Relaxed structures from a DFT study of SiMe3Cl adsorbed on amorphous Al2O3 with 7.2 F per nm²

They can include metastable forms and reference structures, such as a clean host or a free molecule. Learned potentials proposed many of the starting structures, and made any amorphous part.

A slab (Al36C3ClF8H15O53Si), relaxed in r2SCAN+rVV10 with the first 52 atoms held:
117
Lattice="10.3634 0 0 -0.0736 10.699 0 0 0 32" pbc="T T F"
H 0.559 4.656 5
H 9.607 0.713 5.199
H 5.632 10.403 5.731
O 0.467 5.129 5.829
O 9.748 10.666 5.761
H 9.216 6.821 6.071
O 5.081 10.394 6.52
H 5.85 3.325 6.611
H 1.074 0.032 6.696
O 8.667 6.339 6.703
O 9.895 2.857 6.856
O 7.309 9.059 6.923
O 7.394 1.112 7.008
O 5.21 2.731 7.013
O 2.407 3.369 7.13
Al 9.449 4.684 7.081
Al 1.776 5.05 7.104
O 2.843 6.349 7.106
Al 8.641 10.293 7.097
O 1.708 0.529 7.281
Al 1.059 2.227 7.485
Al 5.694 1.061 7.626
O 7.882 4.029 7.639
O 9.609 8.793 7.656
Al 8.473 2.212 7.85
Al 5.698 9.097 7.78
Al 8.071 7.673 7.858
O 3.776 9.044 8.201
Al 3.864 3.176 8.336
O 0.419 4.942 8.326
O 9.387 0.712 8.424
Al 3.141 7.388 8.432
O 4.031 1.361 8.509
O 6.329 7.542 8.528
Al 2.936 10.63 8.5
O 5.972 10.427 8.972
Al 6.879 4.149 9.114
O 0.801 2.328 9.245
O 5.134 4.168 9.174
Al 10.305 8.272 9.16
O 1.593 7.613 9.329
O 9.011 7.104 9.36
O 7.605 2.534 9.503
O 2.728 4.054 9.619
Al 0.226 0.58 9.739
O 4.096 6.629 9.674
Al 0.954 4.024 9.782
O 1.936 10.629 9.955
O 7.274 5.504 10.122
Al 5.875 6.843 10.183
O 9.971 9.604 10.252
Al 4.009 4.947 10.604
Al 8.877 5.945 10.708
Al 5.895 10.09 10.681
O 10.069 4.61 10.888
Al 8.134 1.839 11.041
Al 1.988 7.236 11.042
O 9.812 1.267 11.226
O 6.346 8.377 11.212
O 7.018 0.557 11.47
O 2.484 5.626 11.531
O 5.213 5.721 11.641
O 0.307 7.434 11.656
Al 2.602 10.426 11.685
O 4.462 10.544 11.66
Al 10.078 9.139 11.904
O 2.769 8.526 11.983
O 8.054 3.241 12.103
O 2.304 1.426 12.325
O 5.217 2.488 12.292
O 8.613 5.904 12.531
O 0.902 10.182 12.589
Al 0.456 1.206 12.746
Al 9.554 4.279 12.71
Al 5.748 0.689 12.935
F 0.434 3.01 12.917
O 8.842 8.514 12.947
Al 3.619 2.327 13.05
Al 7.059 8.484 12.957
Al 6.636 3.165 13.178
Al 2.264 5.22 13.271
Al 5.141 5.955 13.378
Al 9.964 6.957 13.351
O 0.554 5.434 13.477
O 3.217 3.871 13.592
Al 2.76 8.134 13.724
O 6.604 9.994 13.689
O 6.487 7.059 13.822
O 3.472 6.518 13.858
O 9.529 1.184 14.041
O 6.177 4.643 13.974
F 4.274 1.028 14.056
O 6.823 1.683 14.066
F 1.058 7.877 14.16
Al 7.665 5.635 14.33
O 8.728 4.088 14.392
Al 7.931 0.413 14.646
F 3.423 9.292 14.672
F 9.001 6.735 14.864
Al 9.417 2.636 15.148
F 8.284 9.904 15.723
F 0.507 2.954 15.87
H 6.131 8.644 15.999
F 8.29 1.786 16.128
Cl 7.029 5.482 16.702
H 9.196 8.154 16.939
C 5.869 8.451 17.038
H 4.857 8.044 17.078
H 5.867 9.416 17.553
Si 7.072 7.323 17.863
C 8.836 7.858 17.921
H 9.469 7.066 18.326
H 8.918 8.733 18.573
H 5.469 6.272 19.429
C 6.463 6.715 19.508
H 7.138 5.974 19.938
H 6.399 7.557 20.203

A slab (Al36C3ClF8H15O53Si), relaxed in r2SCAN+rVV10 with the first 52 atoms held:
117
Lattice="10.3634 0 0 -0.0736 10.699 0 0 0 32" pbc="T T F"
H 0.559 4.656 5
H 9.607 0.713 5.199
H 5.632 10.403 5.731
O 0.467 5.129 5.829
O 9.748 10.666 5.761
H 9.216 6.821 6.071
O 5.081 10.394 6.52
H 5.85 3.325 6.611
H 1.074 0.032 6.696
O 8.667 6.339 6.703
O 9.895 2.857 6.856
O 7.309 9.059 6.923
O 7.394 1.112 7.008
O 5.21 2.731 7.013
O 2.407 3.369 7.13
Al 9.449 4.684 7.081
Al 1.776 5.05 7.104
O 2.843 6.349 7.106
Al 8.641 10.293 7.097
O 1.708 0.529 7.281
Al 1.059 2.227 7.485
Al 5.694 1.061 7.626
O 7.882 4.029 7.639
O 9.609 8.793 7.656
Al 8.473 2.212 7.85
Al 5.698 9.097 7.78
Al 8.071 7.673 7.858
O 3.776 9.044 8.201
Al 3.864 3.176 8.336
O 0.419 4.942 8.326
O 9.387 0.712 8.424
Al 3.141 7.388 8.432
O 4.031 1.361 8.509
O 6.329 7.542 8.528
Al 2.936 10.63 8.5
O 5.972 10.427 8.972
Al 6.879 4.149 9.114
O 0.801 2.328 9.245
O 5.134 4.168 9.174
Al 10.305 8.272 9.16
O 1.593 7.613 9.329
O 9.011 7.104 9.36
O 7.605 2.534 9.503
O 2.728 4.054 9.619
Al 0.226 0.58 9.739
O 4.096 6.629 9.674
Al 0.954 4.024 9.782
O 1.936 10.629 9.955
O 7.274 5.504 10.122
Al 5.875 6.843 10.183
O 9.971 9.604 10.252
Al 4.009 4.947 10.604
Al 8.877 5.945 10.708
Al 5.894 10.09 10.681
O 10.069 4.61 10.888
Al 8.134 1.839 11.041
Al 1.988 7.236 11.042
O 9.812 1.266 11.227
O 6.346 8.377 11.212
O 7.017 0.557 11.47
O 2.484 5.626 11.531
O 5.213 5.721 11.641
O 0.307 7.434 11.656
Al 2.602 10.426 11.685
O 4.462 10.545 11.66
Al 10.078 9.138 11.904
O 2.768 8.526 11.982
O 8.054 3.241 12.103
O 2.303 1.426 12.326
O 5.217 2.488 12.292
O 8.612 5.904 12.532
O 0.902 10.182 12.589
Al 0.455 1.205 12.747
Al 9.554 4.279 12.71
Al 5.747 0.69 12.935
F 0.433 3.009 12.919
O 8.842 8.514 12.947
Al 3.619 2.328 13.05
Al 7.058 8.484 12.956
Al 6.636 3.165 13.179
Al 2.264 5.22 13.271
Al 5.141 5.955 13.377
Al 9.964 6.957 13.351
O 0.554 5.434 13.477
O 3.217 3.872 13.592
Al 2.759 8.135 13.723
O 6.603 9.994 13.688
O 6.487 7.059 13.821
O 3.472 6.519 13.858
O 9.528 1.182 14.042
O 6.177 4.643 13.974
F 4.274 1.028 14.056
O 6.822 1.683 14.066
F 1.058 7.876 14.159
Al 7.665 5.636 14.328
O 8.727 4.088 14.392
Al 7.929 0.413 14.648
F 3.419 9.295 14.669
F 9.001 6.734 14.864
Al 9.417 2.636 15.148
F 8.273 9.907 15.731
F 0.507 2.954 15.868
H 6.114 8.653 15.971
F 8.29 1.789 16.13
Cl 7.034 5.484 16.702
H 4.824 8.016 17.008
H 9.181 8.14 16.962
C 5.828 8.444 17
H 5.789 9.403 17.526
Si 7.03 7.332 17.85
C 8.788 7.884 17.944
H 9.408 7.114 18.406
H 8.844 8.787 18.558
H 5.396 6.293 19.39
C 6.393 6.725 19.485
H 7.056 5.976 19.92
H 6.33 7.565 20.182

A slab (Al36C3ClF8H15O53Si), relaxed in r2SCAN+rVV10 with the first 52 atoms held:
117
Lattice="10.3634 0 0 -0.0736 10.699 0 0 0 32" pbc="T T F"
H 0.559 4.656 5
H 9.607 0.713 5.199
H 5.632 10.403 5.731
O 0.467 5.129 5.829
O 9.748 10.666 5.761
H 9.216 6.821 6.071
O 5.081 10.394 6.52
H 5.85 3.325 6.611
H 1.074 0.032 6.696
O 8.667 6.339 6.703
O 9.895 2.857 6.856
O 7.309 9.059 6.923
O 7.394 1.112 7.008
O 5.21 2.731 7.013
O 2.407 3.369 7.13
Al 9.449 4.684 7.081
Al 1.776 5.05 7.104
O 2.843 6.349 7.106
Al 8.641 10.293 7.097
O 1.708 0.529 7.281
Al 1.059 2.227 7.485
Al 5.694 1.061 7.626
O 7.882 4.029 7.639
O 9.609 8.793 7.656
Al 8.473 2.212 7.85
Al 5.698 9.097 7.78
Al 8.071 7.673 7.858
O 3.776 9.044 8.201
Al 3.864 3.176 8.336
O 0.419 4.942 8.326
O 9.387 0.712 8.424
Al 3.141 7.388 8.432
O 4.031 1.361 8.509
O 6.329 7.542 8.528
Al 2.936 10.63 8.5
O 5.972 10.427 8.972
Al 6.879 4.149 9.114
O 0.801 2.328 9.245
O 5.134 4.168 9.174
Al 10.305 8.272 9.16
O 1.593 7.613 9.329
O 9.011 7.104 9.36
O 7.605 2.534 9.503
O 2.728 4.054 9.619
Al 0.226 0.58 9.739
O 4.096 6.629 9.674
Al 0.954 4.024 9.782
O 1.936 10.629 9.955
O 7.274 5.504 10.122
Al 5.875 6.843 10.183
O 9.971 9.604 10.252
Al 4.009 4.947 10.604
Al 8.877 5.944 10.707
Al 5.893 10.09 10.682
O 10.07 4.609 10.889
Al 8.132 1.841 11.042
Al 1.989 7.236 11.042
O 9.811 1.268 11.228
O 6.341 8.377 11.213
O 7.013 0.561 11.468
O 2.483 5.625 11.532
O 5.213 5.716 11.643
O 0.307 7.434 11.654
Al 2.602 10.427 11.686
O 4.46 10.549 11.66
Al 10.076 9.139 11.902
O 2.768 8.526 11.982
O 8.05 3.244 12.104
O 2.301 1.426 12.328
O 5.214 2.496 12.297
O 8.612 5.902 12.53
O 0.9 10.181 12.589
Al 0.453 1.204 12.749
Al 9.553 4.278 12.711
Al 5.747 0.694 12.934
F 0.431 3.008 12.93
O 8.838 8.512 12.939
Al 7.054 8.485 12.964
Al 3.615 2.329 13.054
Al 6.634 3.17 13.185
Al 2.263 5.221 13.272
Al 9.962 6.959 13.343
Al 5.14 5.957 13.379
O 0.552 5.435 13.481
O 3.203 3.867 13.605
Al 2.757 8.136 13.723
O 6.599 9.998 13.685
O 6.486 7.056 13.817
O 3.47 6.52 13.856
O 9.528 1.179 14.047
O 6.171 4.645 13.992
F 4.275 1.032 14.058
O 6.829 1.684 14.064
F 1.055 7.874 14.16
Al 7.665 5.638 14.325
O 8.725 4.087 14.389
Al 7.921 0.396 14.651
F 3.405 9.307 14.663
F 8.995 6.745 14.852
Al 9.388 2.624 15.147
F 8.299 9.87 15.701
F 0.439 2.979 15.931
F 8.272 1.759 16.131
Cl 7.075 5.515 16.7
H 0.147 6.884 16.791
H 0.025 5.12 16.947
C 10.238 6.071 17.463
H 8.119 8.627 17.467
Si 8.524 6.29 18.125
H 0.56 6.089 18.316
C 8.035 8.047 18.389
H 7.012 8.125 18.761
H 8.701 8.499 19.13
H 8.432 4.145 19.343
C 8.196 5.184 19.578
H 7.154 5.236 19.898
H 8.824 5.489 20.419

A slab (Al36C3ClF8H15O53Si), relaxed in r2SCAN+rVV10 with the first 52 atoms held:
117
Lattice="10.3634 0 0 -0.0736 10.699 0 0 0 32" pbc="T T F"
H 0.559 4.656 5
H 9.607 0.713 5.199
H 5.632 10.403 5.731
O 0.467 5.129 5.829
O 9.748 10.666 5.761
H 9.216 6.821 6.071
O 5.081 10.394 6.52
H 5.85 3.325 6.611
H 1.074 0.032 6.696
O 8.667 6.339 6.703
O 9.895 2.857 6.856
O 7.309 9.059 6.923
O 7.394 1.112 7.008
O 5.21 2.731 7.013
O 2.407 3.369 7.13
Al 9.449 4.684 7.081
Al 1.776 5.05 7.104
O 2.843 6.349 7.106
Al 8.641 10.293 7.097
O 1.708 0.529 7.281
Al 1.059 2.227 7.485
Al 5.694 1.061 7.626
O 7.882 4.029 7.639
O 9.609 8.793 7.656
Al 8.473 2.212 7.85
Al 5.698 9.097 7.78
Al 8.071 7.673 7.858
O 3.776 9.044 8.201
Al 3.864 3.176 8.336
O 0.419 4.942 8.326
O 9.387 0.712 8.424
Al 3.141 7.388 8.432
O 4.031 1.361 8.509
O 6.329 7.542 8.528
Al 2.936 10.63 8.5
O 5.972 10.427 8.972
Al 6.879 4.149 9.114
O 0.801 2.328 9.245
O 5.134 4.168 9.174
Al 10.305 8.272 9.16
O 1.593 7.613 9.329
O 9.011 7.104 9.36
O 7.605 2.534 9.503
O 2.728 4.054 9.619
Al 0.226 0.58 9.739
O 4.096 6.629 9.674
Al 0.954 4.024 9.782
O 1.936 10.629 9.955
O 7.274 5.504 10.122
Al 5.875 6.843 10.183
O 9.971 9.604 10.252
Al 4.009 4.947 10.604
Al 8.887 5.947 10.691
Al 5.885 10.096 10.684
O 10.064 4.604 10.884
Al 8.128 1.837 11.042
Al 1.962 7.231 11.044
O 9.81 1.275 11.225
O 6.336 8.38 11.212
O 7.016 0.553 11.477
O 2.462 5.618 11.518
O 5.214 5.701 11.649
O 0.266 7.412 11.639
Al 2.599 10.399 11.709
O 4.46 10.55 11.671
Al 10.06 9.129 11.901
O 2.728 8.506 11.986
O 8.046 3.244 12.102
O 5.231 2.494 12.297
O 2.307 1.408 12.353
O 8.605 5.894 12.508
O 0.877 10.178 12.587
Al 0.453 1.199 12.748
Al 9.566 4.26 12.69
Al 5.746 0.691 12.95
F 0.451 3.011 12.908
O 8.823 8.497 12.949
Al 3.624 2.338 13.041
Al 7.034 8.496 12.962
Al 6.641 3.159 13.204
Al 2.248 5.226 13.259
Al 5.102 5.933 13.384
Al 9.954 6.967 13.367
O 0.536 5.438 13.477
O 3.24 3.898 13.558
O 6.597 9.999 13.704
O 3.451 6.519 13.837
O 6.468 7.042 13.784
Al 2.744 8.137 13.763
O 9.524 1.199 14.037
O 6.174 4.647 14.023
F 4.297 1.107 14.1
O 6.834 1.679 14.081
Al 7.675 5.643 14.118
F 1.012 7.908 14.125
F 3.514 9.468 14.338
O 8.699 4.091 14.367
Al 7.936 0.401 14.666
F 8.92 6.686 14.863
Al 9.4 2.647 15.139
H 1.821 0.046 15.375
F 8.323 9.883 15.71
F 0.485 3.023 15.843
F 8.303 1.784 16.138
H 0.38 10.109 16.316
H 4.642 10.382 16.338
C 1.35 10.607 16.382
Cl 2.681 7.694 16.665
H 1.264 0.902 16.811
Si 2.559 9.676 17.432
C 4.276 10.371 17.365
H 4.348 0.701 17.737
H 4.969 9.791 17.976
H 0.952 9.002 19.179
C 1.94 9.463 19.17
H 1.862 10.438 19.658
H 2.615 8.842 19.761
